Relaxed surfaces of Ti3O2 (R-3c)

Miller indices refer to the conventional cell with roughly a = 5.1 Å, c = 14.9 Å. A slab's termination, or an adsorbate's site, needn't be the most stable one. Unless it was free, the lattice is the bulk crystal's, which may come from another functional.

A (11-23) slab (20 O and 30 Ti atoms), relaxed in r2SCAN:
50
Lattice="5.7511 0 0 2.2553 8.5286 0 0 0 25.9626" pbc="T T F"
O 7.167 5.663 7.47
O 2.739 2.346 8.269
Ti 5.493 6.222 8.275
O 4.312 7.93 8.302
Ti 3.836 0.432 8.51
Ti 4.544 3.281 8.487
Ti 1.681 4.106 8.609
Ti 2.455 6.914 8.559
Ti 1.002 1.246 8.731
O 5.606 4.596 9.55
O 4.953 1.694 9.672
Ti 3.029 2.232 10.525
Ti 3.819 5.075 10.521
Ti 4.553 7.918 10.518
O 2.699 6.867 10.636
O 2.041 4.049 10.721
Ti 5.208 0.127 10.939
Ti 5.937 3.016 10.92
Ti 6.665 5.847 10.871
O 3.314 0.63 11.833
O 4.921 6.303 11.887
Ti 1.564 1.134 12.789
Ti 2.284 3.962 12.784
Ti 3.065 6.792 12.752
O 6.178 2.926 12.949
O 5.55 0.056 13.014
Ti 4.413 1.848 13.174
Ti 5.167 4.719 13.21
Ti 5.948 7.549 13.179
O 2.662 2.352 14.129
O 3.311 5.208 14.076
Ti 0.768 2.855 15.024
Ti 2.295 8.494 15.043
Ti 1.567 5.663 15.092
O 6.191 7.461 15.242
O 5.533 4.644 15.326
Ti 2.948 0.75 15.437
Ti 3.679 3.593 15.445
Ti 4.413 6.435 15.441
O 1.024 1.288 16.291
O 2.626 6.915 16.412
Ti 4.975 1.736 17.231
Ti 5.777 4.596 17.404
Ti 6.551 7.405 17.353
Ti 2.141 2.55 17.453
Ti 3.688 8.229 17.476
O 3.237 0.636 17.693
O 3.92 3.58 17.66
Ti 2.739 5.289 17.688
O 6.816 5.848 18.493

A (11-23) slab (20 O and 30 Ti atoms), relaxed in r2SCAN with the first 20 atoms held:
50
Lattice="5.7511 0 0 2.2553 8.5286 0 0 0 25.1162" pbc="T T F"
O 3.311 0.645 10.919
O 4.921 6.303 10.975
Ti 1.551 1.123 11.896
Ti 2.296 3.943 11.896
Ti 3.06 6.795 11.878
O 5.541 0.056 12.107
O 6.187 2.926 12.05
Ti 4.426 1.859 12.261
Ti 5.172 4.716 12.28
Ti 5.936 7.568 12.261
O 2.665 2.337 13.239
O 3.311 5.208 13.182
Ti 0.805 2.829 14.141
Ti 1.551 5.686 14.16
Ti 2.296 8.505 14.16
O 6.187 7.489 14.314
O 5.541 4.618 14.371
Ti 2.916 0.75 14.543
Ti 3.681 3.602 14.525
Ti 4.426 6.421 14.525
O 2.787 2.317 7.319
O 4.339 7.949 7.358
Ti 3.869 0.458 7.519
Ti 4.607 3.306 7.517
Ti 5.464 6.227 7.484
Ti 1.014 1.239 7.804
Ti 1.697 4.004 7.77
Ti 2.502 7.025 7.756
O 4.957 1.709 8.735
O 5.615 4.58 8.658
Ti 3.04 2.229 9.598
Ti 3.847 5.062 9.641
Ti 4.548 7.913 9.603
O 2.06 4.058 9.828
O 2.69 6.85 9.772
Ti 5.196 0.134 10.02
Ti 5.949 3 10.012
Ti 6.659 5.829 9.987
O 1.013 1.257 15.44
O 2.616 6.908 15.475
Ti 4.98 1.74 16.449
Ti 6.571 7.366 16.446
Ti 5.73 4.524 16.498
Ti 3.739 8.152 16.541
Ti 2.067 2.498 16.702
O 3.787 3.574 16.746
Ti 2.724 5.269 16.706
O 3.253 0.615 16.802
O 6.171 2.869 17.574
O 6.828 5.791 17.562

A (10-11) slab (12 O and 18 Ti atoms), relaxed in r2SCAN:
30
Lattice="5.0932 0 0 -2.5466 5.1565 0 0 0 26.7018" pbc="T T F"
Ti 3.518 2.586 7.564
O 0.077 1.629 7.685
Ti 1.509 0.377 8.185
O 2.521 4.152 8.341
Ti 0.85 3.127 8.819
Ti 4.235 0.762 9.405
O 0.004 4.791 9.766
Ti -1.691 3.542 10.183
O 0.009 2.306 10.576
Ti 1.697 1.173 10.878
Ti 0.84 3.983 11.586
O 2.542 2.846 11.913
Ti 4.233 1.602 12.299
O 2.54 0.365 12.659
Ti -1.712 4.391 13.018
Ti 1.712 2.023 13.684
O 0.006 0.893 14.043
Ti 0.86 4.812 14.402
O 2.551 3.568 14.789
Ti -0.84 2.431 15.116
Ti 0.85 0.085 15.823
O -0.009 4.109 16.126
Ti 1.691 2.872 16.519
O -0.004 1.623 16.936
Ti 3.405 0.496 17.297
Ti -0.85 3.287 17.883
O 2.573 2.262 18.36
Ti 1.037 0.88 18.516
O -0.077 4.785 19.016
Ti 1.575 3.828 19.138

A (01-12) slab (24 O and 36 Ti atoms), relaxed in r2SCAN:
60
Lattice="5.0932 0 0 0 11.5022 0 0 0 26.0721" pbc="T T F"
Ti 0.819 6.742 7.623
Ti 1.528 9.584 7.592
O 2.492 7.868 7.923
O 4.841 5.099 7.972
O 5.049 10.591 8.031
O 2.929 1.961 8.083
Ti 3.523 0.2 8.625
Ti 4.204 8.789 8.601
Ti 4.156 3.282 8.672
Ti 3.358 6.151 8.726
Ti 1.753 2.305 9.796
Ti 0.84 5.201 9.858
Ti 1.66 8.076 9.919
Ti 0.865 10.908 9.888
O 2.548 0.449 10.424
O 0.05 3.331 10.438
O 2.507 6.185 10.549
O 5.055 9.067 10.5
Ti 4.245 1.563 11.122
Ti 3.402 4.413 11.136
Ti 4.226 7.295 11.166
Ti 3.419 10.209 11.155
O 2.532 2.664 11.768
O 5.091 5.54 11.795
O 2.553 8.432 11.799
O 0.012 11.307 11.812
Ti 1.702 0.829 12.399
Ti 0.833 3.672 12.372
Ti 1.705 6.561 12.41
Ti 0.847 9.448 12.4
Ti 4.26 0.049 13.7
Ti 3.392 2.892 13.673
Ti 4.246 5.775 13.672
Ti 3.389 8.662 13.662
O 2.562 1.057 14.304
O 5.081 3.916 14.261
O 2.54 6.792 14.273
O 0.002 9.684 14.277
Ti 1.674 5.015 14.917
Ti 0.867 7.929 14.906
Ti 1.691 10.811 14.936
Ti 0.849 2.159 14.951
O 2.586 9.039 15.523
O 5.043 0.391 15.634
O 2.546 3.273 15.648
O 0.038 6.157 15.573
Ti 4.228 4.315 16.184
Ti 3.434 7.148 16.154
Ti 4.253 10.022 16.214
Ti 3.34 1.417 16.276
Ti 1.735 9.073 17.346
Ti 0.937 0.44 17.4
Ti 1.57 3.522 17.447
Ti 0.889 6.434 17.471
O 2.165 1.76 17.989
O 0.045 4.632 18.041
O 2.601 7.356 18.149
O 0.252 10.124 18.1
Ti 4.274 8.482 18.449
Ti 3.566 5.639 18.48

A (10-14) slab (32 O and 48 Ti atoms), relaxed in r2SCAN:
80
Lattice="7.6822 0 0 0 10.1865 0 0 0 26.0513" pbc="T T F"
Ti 3.116 1.566 7.639
Ti 6.958 3.527 7.639
O 6.094 5.267 8.174
O 2.253 10.013 8.174
Ti 0.413 0.742 8.444
Ti 4.254 4.351 8.444
O 2.411 5.141 8.394
O 6.252 10.139 8.394
Ti 0.562 5.84 8.543
Ti 4.403 9.44 8.543
O 7.485 7.627 9.096
O 3.644 7.653 9.096
Ti 5.509 1.72 9.157
O 7.499 2.496 9.238
O 3.658 2.597 9.238
Ti 1.668 3.373 9.157
Ti 5.523 6.835 9.346
Ti 1.682 8.445 9.346
Ti 2.81 0.865 10.191
Ti 6.651 4.228 10.191
Ti 2.907 5.97 10.185
Ti 6.748 9.309 10.185
Ti 0.077 1.707 11.139
Ti 3.918 3.386 11.139
Ti 0.179 6.782 11.11
Ti 4.02 8.497 11.11
O 5.794 2.543 11.152
O 1.953 2.551 11.152
O 2.073 7.638 11.216
O 5.914 7.642 11.216
O 3.213 5.111 12.015
O 7.049 5.109 12.032
O 3.208 10.171 12.032
O 7.054 10.169 12.015
Ti 5.095 0.818 12.063
Ti 1.254 4.276 12.063
Ti 5.116 5.943 12.112
Ti 1.275 9.336 12.112
Ti 2.363 1.692 13.005
Ti 6.204 3.401 13.005
Ti 2.407 6.786 13.047
Ti 6.248 8.494 13.047
Ti 7.336 0.85 13.939
Ti 3.494 4.243 13.939
O 1.557 0.018 14.037
O 5.402 0.016 14.019
O 1.561 5.078 14.019
O 5.398 5.076 14.037
Ti 7.357 5.911 13.989
Ti 3.516 9.369 13.989
O 2.697 2.545 14.836
O 6.538 2.549 14.836
Ti 4.591 1.689 14.942
Ti 0.75 3.404 14.942
Ti 4.693 6.8 14.912
O 2.817 7.644 14.9
O 6.658 7.636 14.9
Ti 0.852 8.479 14.912
Ti 1.863 0.877 15.866
Ti 5.704 4.216 15.866
Ti 1.96 5.958 15.86
Ti 5.801 9.322 15.86
Ti 6.929 1.742 16.705
Ti 3.087 3.352 16.705
O 4.952 7.589 16.814
O 1.111 7.69 16.814
Ti 6.943 6.813 16.894
Ti 3.102 8.467 16.894
O 4.967 2.534 16.956
O 1.126 2.559 16.956
Ti 4.207 0.747 17.508
Ti 0.366 4.346 17.508
Ti 4.357 5.835 17.608
Ti 0.515 9.445 17.608
O 2.359 0.048 17.658
O 6.2 5.045 17.658
O 6.357 0.173 17.877
O 2.516 4.92 17.877
Ti 1.653 6.659 18.412
Ti 5.494 8.621 18.412
